Relaxed structures: P63/mcm Zr5Ge3(10-10) on P4/mmm FePt(001)

1 cell of Zr5Ge3(10-10) on 6 of FePt(001), with [0001] along [100]; the film is strained by +1.5% and −2.5% in the plane and +0.1% along its normal. The learned potential PET-MAD placed the film on the substrate, for up to three pairs of terminations. DFT then relaxed up to 6 Å on each side of the interface, with the rest of the substrate held and the rest of the film rigid, and the same atoms of each slab alone.

The interface (24 Fe, 12 Ge, 24 Pt and 20 Zr atoms), relaxed in r2SCAN+rVV10:
80
Lattice="5.4544 0 0 0 8.1816 0 0 0 40.32" pbc="T T F"
Pt 1.364 1.364 6.62
Pt 4.091 1.364 6.62
Pt 1.364 4.091 6.62
Pt 4.091 4.091 6.62
Pt 1.364 6.818 6.62
Pt 4.091 6.818 6.62
Fe 0 0 8.475
Fe 2.727 0 8.475
Fe 0 2.727 8.475
Fe 2.727 2.727 8.475
Fe 0 5.454 8.475
Fe 2.727 5.454 8.475
Pt 1.364 1.364 10.33
Pt 4.091 1.364 10.33
Pt 1.364 4.091 10.33
Pt 4.091 4.091 10.33
Pt 1.364 6.818 10.33
Pt 4.091 6.818 10.33
Fe 0 0 12.184
Fe 2.727 0 12.184
Fe 0 2.727 12.184
Fe 2.727 2.727 12.184
Fe 0 5.454 12.184
Fe 2.727 5.454 12.184
Pt 1.364 1.364 14.039
Pt 4.091 1.364 14.039
Pt 1.364 4.091 14.039
Pt 4.091 4.091 14.039
Pt 1.364 6.818 14.039
Pt 4.091 6.818 14.039
Fe 2.73 0.005 15.862
Fe 0.003 2.769 15.899
Fe 2.729 2.756 15.895
Fe 0.002 5.426 15.895
Fe 2.73 5.413 15.898
Fe 0.003 8.176 15.862
Pt 1.354 1.344 17.7
Pt 4.091 1.352 17.686
Pt 1.363 6.829 17.686
Pt 4.081 6.837 17.699
Pt 1.407 4.094 17.798
Pt 4.135 4.088 17.798
Fe 2.756 2.697 19.484
Fe 0.029 5.484 19.484
Fe 2.537 0.04 19.643
Fe 0.137 2.599 19.599
Fe 2.865 5.583 19.599
Fe 5.265 8.141 19.643
Ge 3.78 1.544 21.345
Ge 1.052 6.637 21.345
Zr 2.13 4.046 21.738
Zr 4.857 4.136 21.738
Zr 0.99 1.094 22.107
Zr 3.718 7.088 22.106
Zr 3.587 2.072 24.039
Ge 0.833 3.127 24.036
Ge 3.559 5.055 24.036
Zr 0.859 6.11 24.04
Zr 0.847 1.022 25.796
Zr 3.574 7.16 25.796
Zr 2.209 4.092 26.359
Zr 4.936 4.09 26.358
Ge 3.572 1.586 26.725
Ge 0.845 6.596 26.728
Ge 0.845 2.506 28.309
Ge 3.571 5.675 28.308
Zr 2.21 0.001 28.676
Zr 4.936 -0.001 28.677
Zr 3.571 3.062 29.257
Zr 0.845 5.121 29.257
Ge 3.572 0.938 31.029
Zr 0.844 2.025 30.989
Zr 3.571 6.156 30.988
Ge 0.846 7.243 31.03
Zr 3.574 3.053 32.84
Zr 0.845 5.129 32.838
Zr 2.212 0.003 33.356
Zr 4.934 8.178 33.356
Ge 0.844 2.5 33.69
Ge 3.57 5.681 33.688

The strained slab of P63/mcm Zr5Ge3(10-10) alone (12 Ge and 20 Zr atoms), relaxed in r2SCAN+rVV10:
32
Lattice="5.4544 0 0 0 8.1816 0 0 0 25.6" pbc="T T F"
Ge 3.688 1.613 6.608
Ge 0.96 6.563 6.61
Zr 2.324 4.088 7.003
Zr 5.051 4.088 7.004
Zr 0.961 0.999 7.506
Zr 3.688 7.177 7.508
Zr 3.688 2.126 9.331
Ge 0.961 3.117 9.297
Ge 3.687 5.058 9.297
Zr 0.96 6.049 9.333
Zr 0.96 1.014 11.074
Zr 3.687 7.16 11.075
Zr 2.324 4.088 11.642
Zr 5.051 4.086 11.64
Ge 3.686 1.582 12.007
Ge 0.959 6.592 12.01
Ge 0.959 2.503 13.591
Ge 3.686 5.671 13.591
Zr 2.324 8.178 13.959
Zr 5.051 8.177 13.959
Zr 3.686 3.058 14.54
Zr 0.959 5.117 14.54
Ge 3.686 0.934 16.311
Zr 0.959 2.022 16.271
Zr 3.686 6.153 16.271
Ge 0.96 7.239 16.313
Zr 3.689 3.049 18.122
Zr 0.96 5.125 18.12
Zr 2.326 -0.001 18.638
Zr 5.049 8.174 18.639
Ge 0.959 2.496 18.972
Ge 3.685 5.677 18.971

The interface (24 Fe, 12 Ge, 24 Pt and 20 Zr atoms), relaxed in r2SCAN+rVV10:
80
Lattice="5.4544 0 0 0 8.1816 0 0 0 40.32" pbc="T T F"
Pt 1.364 1.364 6.676
Pt 4.091 1.364 6.676
Pt 1.364 4.091 6.676
Pt 4.091 4.091 6.676
Pt 1.364 6.818 6.676
Pt 4.091 6.818 6.676
Fe 0 0 8.53
Fe 2.727 0 8.53
Fe 0 2.727 8.53
Fe 2.727 2.727 8.53
Fe 0 5.454 8.53
Fe 2.727 5.454 8.53
Pt 1.364 1.364 10.385
Pt 4.091 1.364 10.385
Pt 1.364 4.091 10.385
Pt 4.091 4.091 10.385
Pt 1.364 6.818 10.385
Pt 4.091 6.818 10.385
Fe 0 0 12.239
Fe 2.727 0 12.239
Fe 0 2.727 12.239
Fe 2.727 2.727 12.239
Fe 0 5.454 12.239
Fe 2.727 5.454 12.239
Pt 1.364 1.364 14.094
Pt 4.091 1.364 14.094
Pt 1.364 4.091 14.094
Pt 4.091 4.091 14.094
Pt 1.364 6.818 14.094
Pt 4.091 6.818 14.094
Fe 0.001 0.003 15.934
Fe 2.723 0.001 15.935
Fe 0.001 2.732 15.938
Fe 2.724 2.729 15.937
Fe 0.005 5.448 15.95
Fe 2.723 5.45 15.95
Pt 1.357 1.356 17.794
Pt 4.084 1.369 17.789
Pt 1.366 4.067 17.811
Pt 4.091 4.072 17.782
Pt 1.364 6.835 17.789
Pt 4.093 6.841 17.782
Fe 2.749 5.464 19.515
Fe 5.451 5.458 19.516
Fe 2.739 0.063 19.654
Fe 5.428 0.071 19.662
Fe 2.706 2.649 19.664
Fe 0.004 2.658 19.657
Ge 4.109 4.241 21.25
Ge 1.384 6.665 21.241
Zr 1.405 4.035 21.759
Zr 4.137 6.873 21.77
Zr 1.302 1.009 22.013
Zr 4.029 1.712 22.014
Ge 0.16 2.905 24.004
Ge 2.883 8 24.007
Zr 4.043 5.218 24.251
Zr 1.315 5.684 24.251
Zr 0.003 0.339 24.962
Zr 2.73 2.384 24.963
Zr 5.407 3.453 26.663
Ge 2.681 4.523 26.664
Ge 5.406 6.381 26.663
Zr 2.68 7.452 26.665
Zr 5.409 0.328 28.432
Zr 2.679 2.394 28.432
Zr 1.317 5.451 28.999
Zr 4.044 5.454 29
Ge 5.407 2.955 29.367
Ge 2.68 7.947 29.369
Ge 2.68 3.867 30.961
Ge 5.408 7.034 30.961
Zr 1.316 1.36 31.285
Zr 4.044 1.36 31.287
Zr 5.406 4.437 31.892
Zr 2.682 6.466 31.893
Ge 2.678 0.366 33.614
Ge 5.407 2.356 33.615
Zr 2.676 3.19 33.589
Zr 5.403 7.71 33.59

The strained slab of P63/mcm Zr5Ge3(10-10) alone (12 Ge and 20 Zr atoms), relaxed in r2SCAN+rVV10:
32
Lattice="5.4544 0 0 0 8.1816 0 0 0 25.6" pbc="T T F"
Zr 5.334 4.309 6.846
Zr 2.606 6.604 6.847
Ge 2.606 3.869 7.11
Ge 5.333 7.044 7.106
Zr 1.243 1.365 7.271
Zr 3.97 1.365 7.272
Ge 5.334 2.916 9.219
Ge 2.606 7.997 9.22
Zr 1.243 5.456 9.472
Zr 3.97 5.456 9.471
Zr 5.333 0.266 10.032
Zr 2.606 2.465 10.033
Zr 5.333 3.457 11.853
Ge 2.607 4.527 11.854
Ge 5.332 6.386 11.853
Zr 2.607 7.456 11.855
Zr 5.335 0.333 13.622
Zr 2.606 2.399 13.622
Zr 1.243 5.455 14.189
Zr 3.971 5.458 14.191
Ge 5.333 2.96 14.557
Ge 2.607 7.951 14.559
Ge 2.607 3.872 16.151
Ge 5.334 7.039 16.151
Zr 1.242 1.364 16.476
Zr 3.97 1.365 16.478
Zr 5.332 4.442 17.082
Zr 2.608 6.47 17.084
Ge 2.605 0.371 18.804
Ge 5.333 2.361 18.805
Zr 2.603 3.195 18.779
Zr 5.33 7.715 18.78

The interface (24 Fe, 12 Ge, 24 Pt and 20 Zr atoms), relaxed in r2SCAN+rVV10:
80
Lattice="5.4544 0 0 0 8.1816 0 0 0 40.32" pbc="T T F"
Pt 1.364 1.364 6.753
Pt 4.091 1.364 6.753
Pt 1.364 4.091 6.753
Pt 4.091 4.091 6.753
Pt 1.364 6.818 6.753
Pt 4.091 6.818 6.753
Fe 0 0 8.608
Fe 2.727 0 8.608
Fe 0 2.727 8.608
Fe 2.727 2.727 8.608
Fe 0 5.454 8.608
Fe 2.727 5.454 8.608
Pt 1.364 1.364 10.463
Pt 4.091 1.364 10.463
Pt 1.364 4.091 10.463
Pt 4.091 4.091 10.463
Pt 1.364 6.818 10.463
Pt 4.091 6.818 10.463
Fe 0 0 12.317
Fe 2.727 0 12.317
Fe 0 2.727 12.317
Fe 2.727 2.727 12.317
Fe 0 5.454 12.317
Fe 2.727 5.454 12.317
Pt 1.364 1.364 14.172
Pt 4.091 1.364 14.172
Pt 1.364 4.091 14.172
Pt 4.091 4.091 14.172
Pt 1.364 6.818 14.172
Pt 4.091 6.818 14.172
Fe 0.001 0.019 16.002
Fe 2.726 0.019 16.002
Fe 2.731 2.74 16.04
Fe 5.451 2.74 16.04
Fe 2.735 5.424 16.012
Fe 5.446 5.424 16.012
Pt 4.091 1.361 17.846
Pt 1.364 6.83 17.809
Pt 4.091 6.81 17.82
Pt 1.364 1.335 17.928
Pt 1.364 4.101 17.853
Pt 4.091 4.125 17.991
Fe 0.017 2.707 19.635
Fe 2.711 2.707 19.635
Fe 0.11 5.592 19.716
Fe 2.617 5.592 19.716
Fe 2.823 8.067 19.706
Fe 5.358 8.067 19.706
Ge 4.091 1.548 21.395
Ge 1.364 3.884 21.397
Zr 1.364 0.973 21.594
Zr 4.091 4.447 21.573
Zr 1.364 5.831 23.202
Zr 4.091 7.782 23.201
Zr 2.728 2.714 23.792
Zr 5.453 2.714 23.792
Ge 1.364 0.208 24.209
Ge 4.091 5.219 24.198
Ge 4.09 1.116 25.737
Ge 1.364 4.31 25.735
Zr 0 6.803 26.131
Zr 2.727 6.803 26.132
Zr 1.363 1.68 26.689
Zr 4.092 3.748 26.69
Zr 4.091 0.623 28.458
Zr 1.364 4.806 28.456
Ge 4.092 5.876 28.458
Ge 1.362 7.734 28.457
Zr 1.363 1.676 30.215
Zr 4.091 3.752 30.21
Zr 0 6.808 30.821
Zr 2.728 6.806 30.82
Ge 4.091 1.157 31.119
Ge 1.364 4.273 31.118
Ge 1.367 0.214 32.864
Ge 4.095 5.217 32.856
Zr 0.004 2.715 33.108
Zr 2.728 2.717 33.106
Zr 1.365 5.713 33.516
Zr 4.093 7.901 33.513

The strained slab of P63/mcm Zr5Ge3(10-10) alone (12 Ge and 20 Zr atoms), relaxed in r2SCAN+rVV10:
32
Lattice="5.4544 0 0 0 8.1816 0 0 0 25.6" pbc="T T F"
Zr 1.362 0.874 6.821
Ge 4.09 1.781 6.772
Ge 1.364 3.683 6.772
Zr 4.09 4.588 6.82
Zr 1.364 5.784 8.508
Zr 4.091 7.861 8.508
Zr 0 2.731 9.103
Zr 2.727 2.732 9.103
Ge 1.363 0.218 9.446
Ge 4.09 5.245 9.446
Ge 4.09 1.139 11.041
Ge 1.364 4.325 11.04
Zr 0 6.822 11.411
Zr 2.727 6.823 11.411
Zr 1.363 1.698 11.98
Zr 4.092 3.766 11.981
Zr 4.091 0.641 13.749
Zr 1.364 4.824 13.747
Ge 4.092 5.894 13.748
Ge 1.362 7.752 13.747
Zr 1.363 1.694 15.505
Zr 4.091 3.77 15.501
Zr 0 6.826 16.112
Zr 2.728 6.824 16.111
Ge 4.091 1.175 16.41
Ge 1.365 4.291 16.408
Ge 4.096 5.235 18.146
Ge 1.367 0.232 18.154
Zr 0.004 2.733 18.399
Zr 2.728 2.735 18.397
Zr 1.366 5.731 18.806
Zr 4.093 7.918 18.804
